Relaxed structures: P63/mmc LiO(0001) on I41/a CaMoO4(101)

8 cells of LiO(0001) on 2 of CaMoO4(101), with [01-10] along [010]; the film is strained by +0.4% and −3.0% in the plane and +0.2% along its normal. The learned potential PET-MAD placed the film on the substrate, for up to three pairs of terminations. DFT then relaxed up to 6 Å on each side of the interface, with the rest of the substrate held and the rest of the film rigid, and the same atoms of each slab alone.

The interface (16 Ca, 80 Li, 16 Mo and 144 O atoms), relaxed in r2SCAN+rVV10:
256
Lattice="5.2092 0 0 0 12.4472 0 0 0 50.4" pbc="T T F"
O 1.528 5.68 6.653
O 4.133 11.903 6.653
Ca 2.656 1.229 7.08
O 3.224 3.433 7.058
Ca 0.052 7.452 7.08
O 0.619 9.657 7.058
O 0.702 2.511 7.57
O 3.307 8.735 7.57
Mo 2.566 4.871 7.822
Mo 5.171 11.095 7.822
O 3.959 5.946 8.161
O 1.354 12.17 8.161
O 3.961 1.038 8.906
O 1.357 7.262 8.906
Mo 0.012 2.276 9.162
Mo 2.616 8.499 9.162
O 1.731 4.484 9.364
O 4.336 10.707 9.364
O 4.386 3.67 9.886
O 1.781 9.893 9.886
O 1.32 1.719 10.233
O 3.925 7.942 10.233
Ca 5.201 5.879 10.321
Ca 2.596 12.103 10.321
Ca 2.6 3.356 11.476
Ca 5.205 9.579 11.476
O 3.952 1.324 11.565
O 1.348 7.548 11.565
O 3.404 5.59 11.941
O 0.799 11.813 11.941
O 0.799 4.781 12.313
O 3.404 11.005 12.313
Mo 0 0.773 12.681
Mo 2.605 6.997 12.681
O 1.262 1.987 13.002
O 3.866 8.211 13.002
O 3.947 3.217 13.543
O 1.343 9.44 13.543
Mo 0 4.43 13.864
Mo 2.605 10.654 13.864
O 4.41 0.422 14.233
O 1.805 6.646 14.233
O 4.41 5.838 14.605
O 1.805 12.061 14.605
Ca 2.605 1.863 15.047
O 1.262 3.886 14.995
Ca 0 8.087 15.047
O 3.866 10.109 14.995
Ca 2.605 5.52 16.23
Ca 0 11.744 16.23
O 3.947 3.498 16.282
O 1.343 9.722 16.282
O 0.799 1.546 16.672
O 3.404 7.77 16.672
O 3.404 0.738 17.044
O 0.799 6.961 17.044
Mo 0 2.954 17.412
Mo 2.605 9.177 17.412
O 1.262 4.167 17.733
O 3.866 10.391 17.733
O 3.947 5.397 18.275
O 1.343 11.62 18.275
Mo 2.605 0.387 18.595
Mo 0 6.61 18.595
O 4.41 2.603 18.964
O 1.805 8.826 18.964
O 1.805 1.794 19.336
O 4.41 8.018 19.336
O 1.265 6.05 19.701
Ca 0 10.292 19.749
O 3.863 12.299 19.732
Ca 2.601 4.023 19.793
Ca 2.59 7.688 20.892
Ca 5.189 1.471 21.036
O 3.953 5.643 21.058
O 1.36 11.922 21.075
O 3.469 9.936 21.441
O 0.771 3.68 21.471
O 0.836 9.147 21.639
O 3.364 2.897 21.762
Mo 0.007 5.121 22.186
Mo 2.606 11.323 22.192
O 1.27 6.338 22.364
O 3.843 0.09 22.526
O 3.795 7.645 22.947
Mo 5.096 8.844 23.119
O 1.303 1.382 23.276
Mo 2.595 2.618 23.357
O 1.786 10.942 23.716
O 4.491 4.99 23.82
O 1.846 4.071 24.042
O 4.391 10.184 24.047
O 0.964 8.107 24.295
O 3.907 2.083 24.375
Ca 2.562 6.318 24.46
Ca 5.193 12.367 24.693
Li 0.09 3.013 25.331
Li 2.511 10.307 25.471
Li 5.114 5.612 25.617
Li 5.124 8.853 25.766
O 4.204 7.216 26.255
O 1.628 11.837 26.389
O 1.584 2.6 26.484
O 4.292 4.191 26.499
O 1.587 5.744 26.481
O 4.184 10.31 26.541
O 4.318 0.997 26.567
O 1.572 8.869 26.615
Li 3.359 2.564 26.929
Li 0.881 1.026 27.201
Li 3.391 11.953 27.198
Li 0.878 4.116 27.286
Li 3.327 5.607 27.257
Li 0.825 7.286 27.274
Li 3.297 8.753 27.283
Li 0.724 10.429 27.312
O 4.21 7.196 27.79
O 1.65 11.905 27.919
O 1.664 2.563 28.009
O 4.295 4.122 28.014
O 1.62 5.724 27.997
O 4.319 0.959 28.074
O 1.605 8.849 28.131
O 4.197 10.325 28.06
Li 2.568 1.057 29.101
Li 5.12 2.521 29.076
Li 2.565 4.024 29.142
Li 5.128 5.622 29.143
Li 2.517 10.384 29.144
Li 5.122 11.945 29.145
Li 2.501 7.241 29.177
Li 5.126 8.856 29.191
O 0.809 1.008 30.273
O 3.413 2.568 30.276
O 0.808 4.126 30.272
O 3.405 5.683 30.266
O 0.794 7.237 30.27
O 3.405 8.786 30.272
O 0.8 10.348 30.277
O 3.407 11.901 30.274
Li 4.256 1.012 31.033
Li 1.652 2.568 31.033
Li 4.256 4.124 31.033
Li 1.652 5.68 31.033
Li 4.256 7.236 31.033
Li 1.652 8.791 31.033
Li 4.256 10.347 31.033
Li 1.652 11.903 31.033
O 0.799 1.01 31.802
O 3.404 2.566 31.802
O 0.799 4.122 31.802
O 3.404 5.678 31.802
O 0.799 7.234 31.802
O 3.404 8.79 31.802
O 0.799 10.346 31.802
O 3.404 11.902 31.802
Li 2.524 1.012 32.928
Li 5.129 2.568 32.928
Li 2.524 4.124 32.928
Li 5.129 5.68 32.928
Li 2.524 7.236 32.928
Li 5.129 8.792 32.928
Li 2.524 10.348 32.928
Li 5.129 11.904 32.928
O 4.25 1.011 34.053
O 1.646 2.567 34.053
O 4.25 4.123 34.053
O 1.646 5.679 34.053
O 4.25 7.235 34.053
O 1.646 8.791 34.053
O 4.25 10.347 34.053
O 1.646 11.903 34.053
Li 0.794 1.012 34.822
Li 3.398 2.568 34.822
Li 0.794 4.124 34.822
Li 3.398 5.68 34.822
Li 0.794 7.236 34.822
Li 3.398 8.792 34.822
Li 0.794 10.348 34.822
Li 3.398 11.903 34.822
O 4.251 1.014 35.592
O 1.647 2.57 35.592
O 4.251 4.125 35.592
O 1.647 5.681 35.592
O 4.251 7.237 35.592
O 1.647 8.793 35.592
O 4.251 10.349 35.592
O 1.647 11.905 35.592
Li 2.525 1.012 36.717
Li 5.13 2.568 36.717
Li 2.525 4.124 36.717
Li 5.13 5.68 36.717
Li 2.525 7.236 36.717
Li 5.13 8.791 36.717
Li 2.525 10.347 36.717
Li 5.13 11.903 36.717
O 0.798 1.012 37.842
O 3.403 2.568 37.842
O 0.798 4.124 37.842
O 3.403 5.68 37.842
O 0.798 7.236 37.842
O 3.403 8.792 37.842
O 0.798 10.348 37.842
O 3.403 11.904 37.842
Li 4.256 1.012 38.612
Li 1.652 2.568 38.612
Li 4.256 4.124 38.612
Li 1.652 5.68 38.612
Li 4.256 7.236 38.612
Li 1.652 8.791 38.612
Li 4.256 10.347 38.612
Li 1.652 11.903 38.612
O 0.799 1.01 39.38
O 3.404 2.566 39.38
O 0.799 4.122 39.38
O 3.404 5.678 39.38
O 0.799 7.234 39.38
O 3.404 8.79 39.38
O 0.799 10.346 39.38
O 3.404 11.902 39.38
Li 2.515 1.01 40.501
Li 5.141 2.568 40.491
Li 2.515 4.122 40.501
Li 5.141 5.68 40.491
Li 2.515 7.234 40.501
Li 5.141 8.792 40.491
Li 2.515 10.346 40.501
Li 5.141 11.904 40.491
O 4.238 1.011 41.529
O 4.238 4.123 41.529
O 4.238 7.235 41.529
O 4.238 10.347 41.529
O 1.677 2.566 41.675
O 1.677 5.678 41.675
O 1.677 8.79 41.675
O 1.677 11.902 41.675
Li 3.494 2.568 42.322
Li 3.494 5.679 42.322
Li 3.494 8.791 42.322
Li 3.494 11.903 42.322
Li 0.7 1.011 42.482
Li 0.7 4.123 42.482
Li 0.7 7.235 42.482
Li 0.7 10.347 42.482
O 4.19 1.012 43.055
O 4.19 4.123 43.055
O 4.19 7.235 43.055
O 4.19 10.347 43.055
O 1.683 2.567 43.201
O 1.683 5.678 43.201
O 1.683 8.79 43.201
O 1.683 11.902 43.201
Li 2.535 1.01 43.804
Li 2.535 4.122 43.804
Li 2.535 7.234 43.804
Li 2.535 10.346 43.804

The strained slab of P63/mmc LiO(0001) alone (80 Li and 80 O atoms), relaxed in r2SCAN+rVV10:
160
Lattice="5.2092 0 0 0 12.4472 0 0 0 32" pbc="T T F"
Li 5.143 2.537 6.978
Li 5.155 5.653 7
Li 5.079 8.748 7.014
Li 2.462 10.376 7.005
O 4.302 4.123 7.588
O 4.287 7.192 7.628
O 1.577 8.855 7.643
O 4.179 10.227 7.619
O 4.308 1.086 7.714
O 1.597 2.555 7.731
O 1.703 11.825 7.748
O 1.594 5.701 7.763
Li 0.885 0.91 8.328
Li 3.307 2.57 8.334
Li 3.307 5.624 8.342
Li 3.495 12.011 8.314
Li 0.912 4.101 8.488
Li 0.894 7.24 8.509
Li 3.287 8.644 8.47
Li 0.676 10.475 8.496
O 4.292 4.119 9.114
O 4.161 10.274 9.141
O 4.298 1.04 9.233
O 4.281 7.191 9.154
O 1.572 8.859 9.17
O 1.64 2.541 9.254
O 1.644 5.684 9.286
O 1.685 11.871 9.267
Li 2.54 1.012 10.301
Li 5.136 2.514 10.287
Li 5.128 5.631 10.324
Li 2.514 10.398 10.312
Li 2.541 4.07 10.351
Li 2.539 7.156 10.41
Li 5.109 8.802 10.351
Li 5.14 11.994 10.366
O 0.809 1 11.469
O 3.412 2.56 11.464
O 0.806 4.118 11.464
O 3.41 5.668 11.463
O 0.803 7.226 11.462
O 3.403 8.77 11.458
O 0.798 10.335 11.461
O 3.414 11.89 11.464
Li 4.258 1 12.223
Li 1.654 2.556 12.223
Li 4.258 4.112 12.223
Li 1.654 5.668 12.223
Li 4.258 7.224 12.223
Li 1.654 8.78 12.223
Li 4.258 10.336 12.223
Li 1.654 11.892 12.223
O 0.801 0.999 12.991
O 3.406 2.555 12.991
O 0.801 4.111 12.991
O 3.406 5.667 12.991
O 0.801 7.223 12.991
O 3.406 8.778 12.991
O 0.801 10.334 12.991
O 3.406 11.89 12.991
Li 2.526 1.001 14.117
Li 5.131 2.557 14.117
Li 2.526 4.113 14.117
Li 5.131 5.669 14.117
Li 2.526 7.224 14.117
Li 5.131 8.78 14.117
Li 2.526 10.336 14.117
Li 5.131 11.892 14.117
O 4.252 1 15.242
O 1.648 2.556 15.242
O 4.252 4.112 15.242
O 1.648 5.667 15.242
O 4.252 7.223 15.242
O 1.648 8.779 15.242
O 4.252 10.335 15.242
O 1.648 11.891 15.242
Li 0.795 1.001 16.011
Li 3.4 2.557 16.011
Li 0.795 4.112 16.011
Li 3.4 5.668 16.011
Li 0.795 7.224 16.011
Li 3.4 8.78 16.011
Li 0.795 10.336 16.011
Li 3.4 11.892 16.011
O 4.253 1.002 16.781
O 1.649 2.558 16.781
O 4.253 4.114 16.781
O 1.649 5.67 16.781
O 4.253 7.226 16.781
O 1.649 8.782 16.781
O 4.253 10.338 16.781
O 1.649 11.893 16.781
Li 2.527 1 17.906
Li 5.132 2.556 17.906
Li 2.527 4.112 17.906
Li 5.132 5.668 17.906
Li 2.527 7.224 17.906
Li 5.132 8.78 17.906
Li 2.527 10.336 17.906
Li 5.132 11.892 17.906
O 0.8 1.001 19.032
O 3.405 2.557 19.032
O 0.8 4.113 19.032
O 3.405 5.669 19.032
O 0.8 7.224 19.032
O 3.405 8.78 19.032
O 0.8 10.336 19.032
O 3.405 11.892 19.032
Li 4.258 1 19.802
Li 1.654 2.556 19.802
Li 4.258 4.112 19.802
Li 1.654 5.668 19.802
Li 4.258 7.224 19.802
Li 1.654 8.78 19.802
Li 4.258 10.336 19.802
Li 1.654 11.892 19.802
O 0.801 0.999 20.57
O 3.406 2.555 20.57
O 0.801 4.111 20.57
O 3.406 5.667 20.57
O 0.801 7.223 20.57
O 3.406 8.778 20.57
O 0.801 10.334 20.57
O 3.406 11.89 20.57
Li 2.517 0.999 21.691
Li 5.143 2.557 21.68
Li 2.517 4.111 21.691
Li 5.143 5.669 21.68
Li 2.517 7.222 21.691
Li 5.143 8.78 21.68
Li 2.517 10.334 21.691
Li 5.143 11.892 21.68
O 4.24 1 22.718
O 4.24 4.112 22.718
O 4.24 7.223 22.718
O 4.24 10.335 22.718
O 1.679 2.555 22.864
O 1.679 5.666 22.864
O 1.679 8.778 22.864
O 1.679 11.89 22.864
Li 3.496 2.556 23.511
Li 3.496 5.668 23.511
Li 3.496 8.78 23.511
Li 3.496 11.892 23.511
Li 0.702 1 23.672
Li 0.702 4.112 23.672
Li 0.702 7.223 23.672
Li 0.702 10.335 23.672
O 4.192 1 24.244
O 4.192 4.112 24.244
O 4.192 7.224 24.244
O 4.192 10.336 24.244
O 1.685 2.555 24.39
O 1.685 5.667 24.39
O 1.685 8.779 24.39
O 1.685 11.891 24.39
Li 2.537 0.999 24.994
Li 2.537 4.11 24.994
Li 2.537 7.222 24.994
Li 2.537 10.334 24.994
